Relaxed surfaces of MoGd6O12 (R-3)

Miller indices refer to the conventional cell with roughly a = 9.9 Å, c = 9.5 Å. A slab's termination, or an adsorbate's site, needn't be the most stable one. Unless it was free, the lattice is the bulk crystal's, which may come from another functional.

A (3-1-21) slab (24 Gd, 4 Mo and 48 O atoms), relaxed in r2SCAN:
76
Lattice="6.5222 0 0 -2.9043 13.3792 0 0 0 26.9235" pbc="T T F"
O 2.66 11.264 7.789
O -0.742 9.524 7.941
O 2.341 7.335 8.016
O -0.783 13.079 8.155
O -0.486 5.318 8.421
O 1.835 3.963 8.54
Gd 3.545 9.284 8.505
Gd 0.585 11.286 8.512
Gd 3.599 5.716 8.747
Gd 3.02 1.549 8.923
Gd 0.273 7.794 8.881
Gd 3.728 12.803 9.003
O 0.495 1.881 9.178
O 4.727 3.265 9.214
Mo 0.119 3.734 9.166
O 1.595 13.297 9.515
O 4.571 7.55 9.604
O 1.478 9.555 9.751
O -2.24 10.844 10.203
O 0.246 4.037 10.934
O 3.255 5.52 10.896
O 3.042 1.679 11.082
O 0.263 7.37 11.171
O -2.507 13.169 11.444
Gd 4.224 3.632 11.681
O -0.136 11.778 11.678
Gd 4.597 7.248 11.831
Gd 1.654 13.336 11.795
Gd 1.125 9.342 11.954
Mo -1.878 11.294 11.972
Gd 1.06 1.973 12.069
Gd 1.343 5.758 12.255
O -1.381 9.539 12.41
O 2.658 11.1 12.406
O 5.395 2.003 12.656
O 2.566 7.657 12.686
O 2.341 3.75 12.895
O -1.12 5.317 13.016
O -1.778 11.718 13.921
O 1.281 13.286 14.043
O 1.131 1.653 14.283
O 1.057 9.379 14.252
O 0.966 5.936 14.532
O -1.518 7.497 14.527
Gd 2.28 11.277 14.682
Gd 5.466 1.683 14.871
Mo -1.021 5.742 14.964
Gd 2.498 7.694 14.984
Gd 1.969 3.699 15.144
Gd -0.974 9.788 15.107
Gd 2.303 0.024 15.257
O 3.759 5.257 15.258
O -0.392 3.867 15.493
O 3.36 9.665 15.767
O 3.484 1.977 15.855
O 0.368 11.515 16.043
O 3.378 12.997 16.003
O -0.66 6.192 16.734
O 2.145 7.48 17.187
O -0.947 9.485 17.334
O 2.028 3.739 17.423
O 1.798 0.393 17.726
O 6.029 1.776 17.753
Mo 3.504 13.301 17.771
Gd -0.105 4.233 17.934
Gd 3.508 2.107 18.016
Gd 3.35 9.241 18.057
Gd 0.024 11.319 18.191
Gd 3.038 5.749 18.427
Gd 0.078 7.752 18.433
O 1.789 13.074 18.4
O -2.414 11.717 18.515
O 4.407 3.956 18.783
O 1.282 9.7 18.922
O 4.366 7.511 18.997
O 0.963 5.771 19.149

A (0001) slab (24 Gd, 4 Mo and 48 O atoms), relaxed in r2SCAN:
76
Lattice="9.8846 0 0 4.9423 8.5603 0 0 0 26.9459" pbc="T T F"
O 8.275 0.377 7.797
O 1.132 1.206 7.797
O 5.42 6.977 7.797
O 8.64 4.158 8.119
O 11.848 5.403 8.119
O 9.166 7.559 8.119
Mo 0 0 8.595
Gd 10.695 3.551 8.61
Gd 7.612 6.083 8.61
Gd 11.347 7.487 8.61
Gd 3.401 0.923 9.007
Gd 7.385 2.484 9.007
Gd 4.041 5.154 9.007
O 5.727 0.996 9.324
O 2.942 3.103 9.324
O 6.159 4.462 9.324
O 9.393 1.624 9.825
O 13.666 7.323 9.825
O 6.595 8.174 9.825
O 10.454 4.169 10.85
O 8.268 5.983 10.85
O 10.932 6.969 10.85
O 3.677 1.191 11.239
O 7.015 2.589 11.239
O 4.135 4.78 11.239
Gd 5.798 0.686 11.653
Gd 2.637 3.196 11.653
Gd 6.392 4.678 11.653
Mo 9.885 5.707 11.957
Gd 9.091 2.178 12.079
Gd 13.337 6.784 12.079
Gd 7.225 8.158 12.079
O 7.833 0.321 12.542
O 1.303 1.616 12.542
O 5.69 6.624 12.542
O 8.816 4.494 12.957
O 11.469 5.388 12.957
O 9.368 7.239 12.957
O 5.458 1.322 13.989
O 3.358 3.172 13.989
O 6.011 4.066 13.989
O 9.137 1.937 14.404
O 13.524 6.944 14.404
O 6.993 8.24 14.404
Gd 7.601 0.402 14.867
Gd 1.49 1.776 14.867
Gd 5.735 6.382 14.867
Mo 4.942 2.853 14.989
Gd 8.435 3.882 15.293
Gd 12.19 5.364 15.293
Gd 9.029 7.875 15.293
O 10.692 3.78 15.707
O 7.812 5.971 15.707
O 11.149 7.37 15.707
O 3.895 1.592 16.096
O 6.559 2.577 16.096
O 4.373 4.391 16.096
O 8.232 0.386 17.121
O 1.161 1.238 17.121
O 5.434 6.936 17.121
O 8.668 4.099 17.622
O 11.886 5.458 17.622
O 9.1 7.564 17.622
Gd 10.786 3.407 17.939
Gd 7.442 6.077 17.939
Gd 11.426 7.637 17.939
Gd 3.48 1.074 18.335
Gd 7.215 2.477 18.335
Gd 4.132 5.009 18.335
Mo 0 0 18.351
O 5.661 1.001 18.827
O 2.979 3.157 18.827
O 6.187 4.402 18.827
O 9.406 1.583 19.149
O 13.695 7.355 19.149
O 6.552 8.183 19.149

A (10-10) slab (24 Gd, 4 Mo and 48 O atoms), relaxed in r2SCAN:
76
Lattice="9.4727 0 0 0 9.8846 0 0 0 26.5453" pbc="T T F"
O 6.645 8.964 7.642
O 3.676 6.507 7.855
Gd 5.783 6.58 7.927
O 0.823 4.426 7.985
O 5.362 4.357 7.994
Gd 3.108 4.337 8.425
Gd 0.254 2.411 8.618
O 7.419 1.474 8.711
O 2.445 2.241 8.696
Mo 6.447 9.844 9.169
O 0.79 7.848 9.303
Gd 9.376 5.804 9.541
O 6.997 5.826 9.62
Gd 2.975 7.526 9.635
O 5.274 8.215 9.609
Gd 6.407 3.519 9.756
O 5.169 1.046 9.973
O 8.74 3.667 10.156
O 2.12 5.47 10.323
O 0.633 1.296 10.587
O 7.448 9.331 10.601
Gd 2.933 1.546 10.731
O 4.187 3.883 10.655
O 2.543 9.21 10.988
Gd 0.287 9.016 11.108
Gd 6.492 7.184 11.435
O 8.8 6.967 11.535
O 4.17 6.545 11.603
Mo 3.144 4.89 11.941
O 6.826 2.948 12.01
Gd 9.179 2.676 12.106
O 2.03 3.382 12.147
Gd 6.109 0.88 12.581
O 3.867 0.864 12.767
Gd 3.419 8.468 12.939
O 5.724 8.634 13.044
O 8.43 0.596 13.129
O 2.093 6.002 13.09
O 4.198 4.346 13.417
O 6.904 6.192 13.502
O 1.062 8.824 13.456
Gd 9.209 6.359 13.606
O 8.762 4.078 13.777
Gd 6.52 4.061 13.964
O 1.127 1.56 14.398
Gd 3.449 2.266 14.438
O 5.802 1.993 14.535
Mo 0.011 0.052 14.604
O 8.457 8.282 14.943
O 3.827 7.86 15.01
Gd 6.136 7.643 15.11
Gd 2.868 5.811 15.437
O 0.611 5.617 15.558
Gd 0.222 3.396 15.813
O 8.441 1.059 15.89
O 5.179 5.497 15.945
O 2.522 3.647 15.958
O 1.035 9.357 16.223
O 3.888 1.275 16.389
O 7.457 3.896 16.571
Gd 6.22 1.424 16.789
O 7.354 6.611 16.937
Gd 0.18 7.301 16.911
O 5.631 9.001 16.925
Gd 3.252 9.023 17.004
O 2.366 6.979 17.243
Mo 6.18 4.983 17.376
O 0.71 2.701 17.849
O 5.209 3.468 17.834
Gd 2.901 2.531 17.926
Gd 0.047 0.606 18.12
O 2.332 0.517 18.56
O 7.266 0.585 18.551
Gd 6.844 8.247 18.618
O 8.951 8.32 18.69
O 5.982 5.863 18.903

A (21-31) slab (24 Gd, 4 Mo and 48 O atoms), relaxed in r2SCAN:
76
Lattice="6.5222 0 0 2.9043 13.3792 0 0 0 27.7614" pbc="T T F"
Gd 6.615 11.689 7.822
O 8.615 12.452 8.084
O 1.299 4.117 8.342
Gd 2.357 2.098 8.385
O 6.633 6.589 8.4
O 7.465 9.863 8.408
O 3.285 0.135 9.012
O 4.213 2.753 8.982
Gd 2.877 10.477 9.312
O 5.087 11.005 9.306
Mo 7.596 5.548 9.431
O 3.862 8.488 9.36
Gd 5.433 0.809 9.609
Gd 5.995 8.722 9.674
O 2.868 5.66 9.846
O 1.095 1.503 9.995
O 7.486 7.203 10.689
Gd 4.381 4.122 10.794
O 6.675 4.66 10.769
O 9.145 12.378 10.829
Gd 4.916 12.749 10.857
Gd 3.192 7.556 11.306
O 5.327 2.136 11.484
O 2.279 9.803 11.499
O 5.271 8.558 11.866
O 6.771 11.65 11.852
Gd 0.953 2.648 12.079
O 4.429 5.81 12.341
O 2.991 3.475 12.401
O 2.263 0.823 12.527
Mo 8.456 11.354 12.47
Gd 6.474 6.696 12.639
O 3.89 11.492 12.903
O 2.148 7.055 13.29
Gd 4.262 1.709 13.39
O 8.36 12.976 13.603
Gd 5.43 9.895 13.716
O 7.106 4.591 13.758
Gd 3.029 5.112 14.045
O 7.874 10.416 14.004
O 6.62 2.031 14.158
Gd 4.196 13.298 14.372
O 6.31 7.951 14.472
O 4.568 3.514 14.859
Gd 1.984 8.311 15.122
O 3.29 0.804 15.235
Mo 6.524 3.653 15.292
O 4.029 9.196 15.421
O 5.468 11.531 15.36
Gd 7.505 12.358 15.682
O 1.687 3.356 15.911
O 3.188 6.448 15.895
O 6.179 5.203 16.264
O 3.131 12.871 16.278
Gd 5.266 7.45 16.455
Gd 3.542 2.257 16.904
O 5.835 2.628 16.933
O 8.306 10.347 16.993
Gd 4.078 10.885 16.967
O 7.495 7.804 17.073
O 4.459 0.125 17.767
O 5.591 9.347 17.915
Gd 2.463 6.284 18.087
Gd 6.642 0.819 18.153
Mo 7.385 9.458 18.331
Gd 5.581 4.529 18.449
O 4.596 6.518 18.402
O 3.371 4.001 18.456
O 2.268 1.492 18.75
O 4.245 12.254 18.78
O 7.515 5.144 19.354
O 8.348 8.418 19.362
O 7.159 10.889 19.42
Gd 6.101 12.908 19.376
O 6.365 2.554 19.679
Gd 1.843 3.317 19.94

A (11-20) slab (18 Gd, 3 Mo and 36 O atoms), relaxed in r2SCAN:
57
Lattice="6.5222 0 0 -1.9362 8.2886 0 0 0 29.8914" pbc="T T F"
Gd 4.167 0.946 7.872
O 1.32 7.217 7.887
O 2.31 1.474 8.647
O 5.136 2.873 8.753
Gd -0.691 7.755 8.805
O 4.978 5.634 8.968
O 3.614 8.176 9.1
Gd 2.668 5.925 9.232
O 0.814 4.435 9.569
Mo -0.935 4.114 9.988
O 3.569 4.089 10.553
O 1.161 0.119 10.836
Gd 2.015 2.364 10.762
O -0.344 2.663 11.208
O 2.312 6.736 11.18
Gd 5.533 0.392 11.53
O -0.831 5.22 11.697
O 3.473 0.987 12.013
Gd 0.337 7.263 12.38
Gd 3.339 5.17 12.617
O 2.095 3.19 12.864
O 4.363 7.247 13.328
Gd 0.037 3.829 13.435
O 1.356 5.772 13.665
O 5.943 1.505 13.877
Gd 3.513 1.921 14.093
O 4.412 4.025 14.183
O 1.858 0.184 14.424
Mo 0 0 14.946
O 2.728 8.105 15.469
O 0.174 4.264 15.709
Gd 1.073 6.368 15.798
O -1.357 6.783 16.015
O 3.23 2.517 16.227
Gd 4.549 4.459 16.456
O 0.222 1.042 16.564
O 2.491 5.098 17.028
Gd 1.247 3.119 17.274
Gd 4.249 1.025 17.511
O 1.113 7.301 17.88
O 5.417 3.068 18.195
Gd -0.947 7.897 18.36
O 2.274 1.552 18.712
O 4.93 5.626 18.685
Gd 2.571 5.924 19.129
O 3.425 8.169 19.056
O 1.017 4.2 19.339
Mo 5.521 4.174 19.904
O 3.772 3.853 20.322
Gd 1.918 2.362 20.659
O 0.972 0.112 20.792
O -0.392 2.654 20.924
Gd 5.277 0.533 21.086
O -0.55 5.413 21.14
O 2.277 6.814 21.245
O 3.266 1.071 22.004
Gd 0.419 7.341 22.018

A (10-11) slab (24 Gd, 4 Mo and 48 O atoms), relaxed in r2SCAN with the first 28 atoms held:
76
Lattice="8.5117 0 0 0 9.8846 0 0 0 28.0824" pbc="T T F"
O 4.403 2.048 11.728
O 0.147 6.991 11.728
O 1.73 1.278 11.9
O 5.986 6.22 11.9
Gd 5.281 4.115 12.027
Gd 1.026 9.058 12.027
Gd 0.021 2.629 12.521
Gd 4.276 7.571 12.521
O 7.291 0.509 12.642
O 3.036 5.451 12.642
O 7.175 4.172 13.37
O 2.919 9.114 13.37
Gd 3.316 1.486 13.584
Gd 7.572 6.429 13.584
O 1.771 3.345 14.041
O 6.027 8.287 14.041
O 4.364 3.854 14.294
O 0.108 8.796 14.294
Mo 7.028 0 14.495
Mo 2.772 4.942 14.495
O 5.436 1.089 14.695
O 1.18 6.031 14.695
O 8.029 1.598 14.948
O 3.773 6.54 14.948
Gd 6.484 3.456 15.405
Gd 2.229 8.398 15.405
O 2.625 0.77 15.619
O 6.881 5.713 15.619
O 3.383 5.032 7.103
O 0.345 9.338 7.145
O 5.992 4.12 7.879
O 1.133 2.076 8.331
Mo 4.582 5.061 8.306
Mo 0.283 0.401 8.552
O 7.219 1.353 8.589
O 5.099 6.776 8.609
Gd 8.016 3.567 9.004
O 4.352 0.839 9.142
O 8.429 5.733 9.241
Gd 3.723 8.692 9.175
O 1.823 9.834 9.556
O 3.84 4.431 9.864
O 7.949 9.266 10.021
Gd 2.737 2.075 10.072
Gd 7.024 7.211 10.129
Gd 6.054 0.885 10.537
O 1.065 3.605 10.743
Gd 1.648 5.722 10.682
O 5.256 8.648 10.767
O 6.89 3.035 10.856
O 2.705 7.682 10.867
O 2.524 4.385 16.32
O 6.732 9.251 16.318
Gd 1.272 2.29 16.45
Gd 5.515 7.241 16.489
Gd 0.351 5.692 16.999
Gd 4.56 0.838 17.081
O 8.053 3.627 17.104
O 3.769 8.572 17.091
O 5.254 2.984 17.181
O 1.02 7.882 17.195
O 0.28 1.157 18.082
O 2.884 2.092 18.321
Gd 3.695 4.188 18.332
O 7.2 6.818 18.266
Gd 7.882 9.082 18.333
O 4.528 6.422 18.602
O 1.838 5.567 18.734
O 6.045 0.502 18.797
Gd 2.517 7.616 18.787
Gd 7.008 2.54 18.909
O 5.554 4.13 19.791
Gd 1.516 1.301 19.898
Gd 6.112 6.087 19.906
O 1.138 9.002 19.882
O 8.478 2.505 20.506
